Relaxed structures: Bi(0001) on TiO2-ended BaTiO3(001) (cubic perovskite structure)

The metal film is strained to fit the substrate, and the learned potential PET-MAD placed it. DFT then relaxed the substrate's upper half and the film's two nearest planes, with the rest of the film rigid.

The substrate's slab alone (21 Ba, 63 O and 21 Ti atoms), relaxed in r2SCAN+rVV10:
105
Lattice="3.9824 7.9648 0 -11.9472 3.9824 0 0 0 33.6054" pbc="T T F"
O -1.995 1.987 5.5
Ba -11.941 3.989 5.522
Ba -7.959 3.989 5.522
Ba -3.976 3.989 5.522
Ba 0.006 3.989 5.522
O -9.96 5.97 5.5
O -5.978 5.97 5.5
O -1.995 5.97 5.5
O 1.987 5.97 5.5
Ba -7.959 7.972 5.522
Ba -3.976 7.972 5.522
Ba 0.006 7.972 5.522
O -5.977 9.952 5.5
O -1.995 9.952 5.5
Ti -5.961 2.006 7.386
O -3.99 1.987 7.413
Ti -1.978 2.006 7.386
O -0.008 1.987 7.413
O -9.96 3.974 7.413
O -5.977 3.974 7.413
O -1.995 3.974 7.413
O 1.987 3.974 7.413
Ti -9.943 5.988 7.386
O -7.972 5.969 7.413
Ti -5.961 5.988 7.386
O -3.99 5.969 7.413
Ti -1.978 5.988 7.386
O -0.008 5.969 7.413
Ti 2.004 5.988 7.386
O -5.978 7.957 7.413
O -1.995 7.957 7.413
O 1.987 7.957 7.413
O -7.972 9.952 7.413
Ti -5.96 9.97 7.386
O -3.99 9.952 7.413
Ba 0 0 9.457
O -5.974 1.991 9.457
O -1.991 1.991 9.457
Ba -7.965 3.982 9.457
Ba -3.982 3.982 9.457
Ba 0 3.982 9.457
O -9.956 5.974 9.457
O -5.974 5.974 9.457
O -1.991 5.974 9.457
O 1.991 5.974 9.457
Ba -7.965 7.965 9.457
Ba -3.982 7.965 9.457
Ba 0 7.965 9.457
O -5.974 9.956 9.457
Ti -1.923 1.922 11.413
O -4.035 2.018 11.435
O -0.052 2.018 11.436
O -9.984 4.034 11.436
O -6.003 4.034 11.436
O -2.02 4.032 11.435
O 1.963 4.033 11.435
Ti -9.888 5.906 11.412
Ti -5.905 5.905 11.412
Ti -1.923 5.904 11.413
Ti 2.059 5.905 11.411
O -8.017 6.001 11.436
O -4.035 6 11.434
O -0.052 6 11.436
O -6.002 8.017 11.435
O -2.02 8.015 11.435
O 1.963 8.015 11.436
Ti -5.905 9.889 11.412
Ti -1.923 9.887 11.412
O -8.017 9.984 11.436
O -4.035 9.984 11.434
O -6.003 2.014 13.443
O -2.02 2.013 13.445
O -9.983 6 13.445
O -5.998 6.001 13.444
O -2.018 5.995 13.442
O 1.968 5.996 13.446
O -5.996 9.983 13.446
Ba -7.95 3.97 13.521
Ba -3.971 3.963 13.524
Ba 0.012 3.967 13.523
Ba -3.969 7.949 13.518
Ba 0.013 7.949 13.524
Ba -7.948 7.952 13.521
Ba -7.949 11.933 13.522
Ti -1.919 1.916 15.321
Ti -9.88 5.904 15.319
Ti -5.9 5.901 15.318
Ti -1.924 5.898 15.316
Ti 2.064 5.9 15.318
Ti -5.897 9.884 15.319
Ti -1.926 9.877 15.318
O -4.099 2.051 15.447
O -0.11 2.054 15.444
O -10.02 4.091 15.448
O -6.038 4.092 15.442
O -2.059 4.082 15.442
O 1.927 4.084 15.446
O -8.065 6.042 15.442
O -4.081 6.036 15.442
O -0.108 6.033 15.442
O -6.031 8.072 15.445
O -2.058 8.062 15.44
O 1.926 8.063 15.445
O -8.064 10.016 15.443
O -4.08 10.021 15.444

The substrate's slab alone (21 Ba, 63 O and 21 Ti atoms), relaxed in r2SCAN+rVV10:
105
Lattice="3.9824 7.9648 0 -11.9472 3.9824 0 0 0 33.6054" pbc="T T F"
O -1.995 1.987 5.5
Ba -11.941 3.989 5.522
Ba -7.959 3.989 5.522
Ba -3.976 3.989 5.522
Ba 0.006 3.989 5.522
O -9.96 5.97 5.5
O -5.978 5.97 5.5
O -1.995 5.97 5.5
O 1.987 5.97 5.5
Ba -7.959 7.972 5.522
Ba -3.976 7.972 5.522
Ba 0.006 7.972 5.522
O -5.977 9.952 5.5
O -1.995 9.952 5.5
Ti -5.961 2.006 7.386
O -3.99 1.987 7.413
Ti -1.978 2.006 7.386
O -0.008 1.987 7.413
O -9.96 3.974 7.413
O -5.977 3.974 7.413
O -1.995 3.974 7.413
O 1.987 3.974 7.413
Ti -9.943 5.988 7.386
O -7.972 5.969 7.413
Ti -5.961 5.988 7.386
O -3.99 5.969 7.413
Ti -1.978 5.988 7.386
O -0.008 5.969 7.413
Ti 2.004 5.988 7.386
O -5.978 7.957 7.413
O -1.995 7.957 7.413
O 1.987 7.957 7.413
O -7.972 9.952 7.413
Ti -5.96 9.97 7.386
O -3.99 9.952 7.413
Ba 0 0 9.457
O -5.974 1.991 9.457
O -1.991 1.991 9.457
Ba -7.965 3.982 9.457
Ba -3.982 3.982 9.457
Ba 0 3.982 9.457
O -9.956 5.974 9.457
O -5.974 5.974 9.457
O -1.991 5.974 9.457
O 1.991 5.974 9.457
Ba -7.965 7.965 9.457
Ba -3.982 7.965 9.457
Ba 0 7.965 9.457
O -5.974 9.956 9.457
O -3.988 1.992 11.427
Ti -1.984 1.983 11.406
O -0.005 1.992 11.427
O -9.958 3.987 11.428
O -5.976 3.987 11.428
O -1.993 3.987 11.428
O 1.989 3.987 11.428
Ti -9.949 5.966 11.406
O -7.97 5.975 11.427
Ti -5.966 5.966 11.406
O -3.988 5.975 11.427
Ti -1.984 5.966 11.406
O -0.005 5.975 11.427
Ti 1.998 5.966 11.406
O -5.976 7.97 11.428
O -1.993 7.969 11.428
O 1.989 7.97 11.428
Ti -5.966 9.948 11.406
Ti -1.984 9.948 11.406
O -7.97 9.957 11.427
O -3.988 9.957 11.427
O -5.986 2.003 13.433
O -2.004 2.003 13.433
O -9.969 5.985 13.433
O -5.986 5.985 13.433
O -2.004 5.985 13.433
O 1.979 5.985 13.433
O -5.986 9.967 13.433
Ba -7.954 3.971 13.506
Ba -3.972 3.971 13.506
Ba 0.011 3.971 13.506
Ba -7.954 7.953 13.506
Ba -3.972 7.953 13.506
Ba 0.011 7.953 13.506
Ba -7.954 11.936 13.506
Ti -1.914 1.913 15.311
Ti -9.879 5.895 15.311
Ti -5.896 5.895 15.311
Ti -1.914 5.895 15.311
Ti 2.069 5.895 15.311
Ti -5.896 9.877 15.311
Ti -1.914 9.877 15.311
O -4.082 2.05 15.434
O -0.1 2.05 15.434
O -10.016 4.081 15.434
O -6.034 4.081 15.434
O -2.051 4.081 15.434
O 1.931 4.081 15.434
O -8.065 6.033 15.434
O -4.083 6.033 15.434
O -0.1 6.033 15.434
O -6.034 8.064 15.434
O -2.051 8.064 15.434
O 1.931 8.064 15.434
O -8.065 10.015 15.434
O -4.082 10.015 15.434

The strained film alone (36 Bi atoms), relaxed in r2SCAN+rVV10:
36
Lattice="3.9824 7.9648 0 -11.9472 3.9824 0 0 0 33.6054" pbc="T T F"
Bi -5.05 2.429 17.763
Bi -0.403 2.429 17.763
Bi -7.704 6.411 17.763
Bi -3.058 6.411 17.763
Bi 1.588 6.411 17.763
Bi -5.713 10.393 17.763
Bi -7.437 3.766 19.333
Bi -2.791 3.766 19.333
Bi 1.855 3.766 19.333
Bi -5.446 7.749 19.333
Bi -0.8 7.749 19.332
Bi 3.847 7.749 19.332
Bi -2.368 1.067 21.755
Bi -9.669 5.049 21.755
Bi -5.023 5.049 21.755
Bi -0.376 5.049 21.755
Bi -7.678 9.031 21.755
Bi -3.031 9.031 21.755
Bi -4.801 2.394 23.368
Bi -0.155 2.394 23.368
Bi -7.456 6.376 23.368
Bi -2.81 6.376 23.368
Bi 1.836 6.376 23.368
Bi -5.465 10.359 23.368
Bi -7.235 3.722 25.767
Bi -2.589 3.721 25.767
Bi -9.89 7.704 25.767
Bi -5.244 7.704 25.767
Bi -0.598 7.704 25.767
Bi -7.899 11.686 25.767
Bi -2.368 1.067 27.379
Bi -9.669 5.049 27.379
Bi -5.023 5.049 27.379
Bi -0.376 5.049 27.379
Bi -7.678 9.031 27.379
Bi -3.031 9.031 27.379
